Relaxed structures: Cmcm Nb2B3(010) on P63mc AlN(10-10)

3 cells of Nb2B3(010) on 2 of AlN(10-10), with [001] along [1-210]; the film is strained by +0.4% and −0.7% in the plane and +0.2% along its normal. The learned potential PET-MAD placed the film on the substrate, for up to three pairs of terminations. DFT then relaxed up to 6 Å on each side of the interface, with the rest of the substrate held and the rest of the film rigid, and the same atoms of each slab alone.

The interface (28 Al, 36 B, 28 N and 24 Nb atoms), relaxed in r2SCAN+rVV10:
116
Lattice="3.1016 0 0 0 9.9436 0 0 0 50.4" pbc="T T F"
N 3.1 3.088 6.988
N 3.1 8.06 6.988
Al 3.099 4.838 7.184
Al 3.099 9.81 7.184
N 1.548 0.605 7.817
Al 1.55 2.504 7.754
N 1.548 5.576 7.817
Al 1.55 7.476 7.754
N 1.55 3.065 9.627
N 1.55 8.037 9.627
Al 1.55 4.949 9.663
Al 1.55 9.921 9.663
N 3.1 0.586 10.513
Al 3.1 2.49 10.509
N 3.1 5.558 10.513
Al 3.1 7.461 10.509
N 0 3.066 12.308
Al 0 4.963 12.308
N 0 8.038 12.308
Al 0 9.935 12.308
N 1.551 0.58 13.203
Al 1.551 2.478 13.203
N 1.551 5.552 13.203
Al 1.551 7.449 13.203
N 1.551 3.066 14.994
Al 1.551 4.963 14.994
N 1.551 8.038 14.994
Al 1.551 9.935 14.994
N 0 0.58 15.889
Al 0 2.478 15.889
N 0 5.552 15.889
Al 0 7.449 15.889
N 0 3.066 17.68
Al 0 4.963 17.68
N 0 8.038 17.68
Al 0 9.935 17.68
N 1.551 0.58 18.575
Al 1.551 2.478 18.575
N 1.551 5.552 18.575
Al 1.551 7.449 18.575
N 1.551 3.062 20.335
Al 1.551 4.971 20.348
N 1.551 8.038 20.397
Al 1.551 9.922 20.396
Al 0 2.424 21.2
N 0 5.602 21.225
N 0 0.533 21.32
Al 0 7.496 21.321
N 0 3.081 22.892
Al 3.101 4.897 22.925
Al 3.101 0.052 23.206
N 3.101 8.027 23.205
Al 1.55 2.717 23.889
N 1.55 5.296 23.924
N 1.55 0.836 24.043
Al 1.55 7.185 24.053
Nb 3.1 4.872 25.806
Nb 3.1 1.296 25.873
Nb 3.101 8.114 26.045
B 1.55 3.094 26.515
B 1.55 6.421 26.709
B 1.55 9.727 26.775
B 3.1 3.103 27.433
B 3.1 6.395 27.589
B 3.1 9.741 27.647
Nb 1.55 1.459 28.532
Nb 1.55 4.737 28.512
Nb 1.55 8.063 28.554
B 3.1 3.101 29.373
B 3.1 6.393 29.419
B 3.1 9.739 29.44
B 1.55 3.103 30.285
B 1.55 6.39 30.302
B 1.55 9.743 30.31
Nb 3.1 1.442 31.193
Nb 3.1 4.756 31.193
Nb 3.1 8.07 31.193
B 1.55 3.099 32.108
B 1.55 6.413 32.108
B 1.55 9.728 32.108
B 3.1 3.099 33.07
B 3.1 6.413 33.07
B 3.1 9.728 33.07
Nb 1.55 1.442 33.799
Nb 1.55 4.756 33.799
Nb 1.55 8.071 33.799
Nb 3.1 3.099 35.655
Nb 3.1 6.413 35.655
Nb 3.1 9.728 35.655
B 1.55 1.442 36.384
B 1.55 4.756 36.384
B 1.55 8.071 36.384
B 3.1 1.442 37.346
B 3.1 4.756 37.346
B 3.1 8.071 37.346
Nb 1.55 3.099 38.26
Nb 1.55 6.413 38.26
Nb 1.55 9.728 38.26
B 3.1 1.44 39.134
B 3.1 4.755 39.134
B 3.1 8.069 39.134
B 1.549 1.44 40.032
B 1.549 4.754 40.032
B 1.549 8.069 40.032
Nb 3.1 3.097 40.913
Nb 3.1 6.412 40.913
Nb 3.1 9.726 40.913
B 1.551 1.439 41.832
B 1.551 4.754 41.832
B 1.551 8.069 41.832
B 0 1.437 42.771
B 0 4.752 42.771
B 0 8.066 42.771
Nb 1.551 3.098 43.471
Nb 1.551 6.412 43.471
Nb 1.551 9.727 43.471

The strained slab of Cmcm Nb2B3(010) alone (36 B and 24 Nb atoms), relaxed in r2SCAN+rVV10:
60
Lattice="3.1016 0 0 0 9.9436 0 0 0 30.72" pbc="T T F"
Nb 3.097 1.372 6.58
Nb 3.097 4.686 6.581
Nb 3.097 8 6.58
B 1.546 3.029 7.284
B 1.546 6.343 7.284
B 1.546 9.658 7.284
B 3.097 3.029 8.186
B 3.097 6.343 8.186
B 3.097 9.658 8.186
Nb 1.546 1.371 9.144
Nb 1.546 4.686 9.144
Nb 1.546 8.001 9.144
B 3.097 3.029 10.041
B 3.097 6.343 10.041
B 3.097 9.658 10.041
B 1.546 3.029 10.927
B 1.546 6.343 10.927
B 1.546 9.658 10.927
Nb 3.097 1.371 11.827
Nb 3.097 4.686 11.827
Nb 3.097 8 11.827
B 1.546 3.029 12.741
B 1.546 6.343 12.741
B 1.546 9.658 12.741
B 3.097 3.029 13.704
B 3.097 6.343 13.704
B 3.097 9.658 13.704
Nb 1.546 1.371 14.433
Nb 1.546 4.686 14.433
Nb 1.546 8.001 14.433
Nb 3.097 3.029 16.288
Nb 3.097 6.343 16.288
Nb 3.097 9.658 16.288
B 1.546 1.371 17.017
B 1.546 4.686 17.017
B 1.546 8.001 17.017
B 3.097 1.371 17.979
B 3.097 4.686 17.979
B 3.097 8.001 17.979
Nb 1.546 3.029 18.894
Nb 1.546 6.343 18.894
Nb 1.546 9.658 18.894
B 3.096 1.37 19.768
B 3.096 4.684 19.768
B 3.096 7.999 19.768
B 1.545 1.37 20.665
B 1.545 4.684 20.665
B 1.545 7.999 20.665
Nb 3.096 3.027 21.546
Nb 3.096 6.342 21.546
Nb 3.096 9.656 21.546
B 1.547 1.369 22.466
B 1.547 4.684 22.466
B 1.547 7.998 22.466
B 3.098 1.367 23.405
B 3.098 4.682 23.405
B 3.098 7.996 23.405
Nb 1.547 3.028 24.104
Nb 1.547 6.342 24.104
Nb 1.547 9.657 24.104
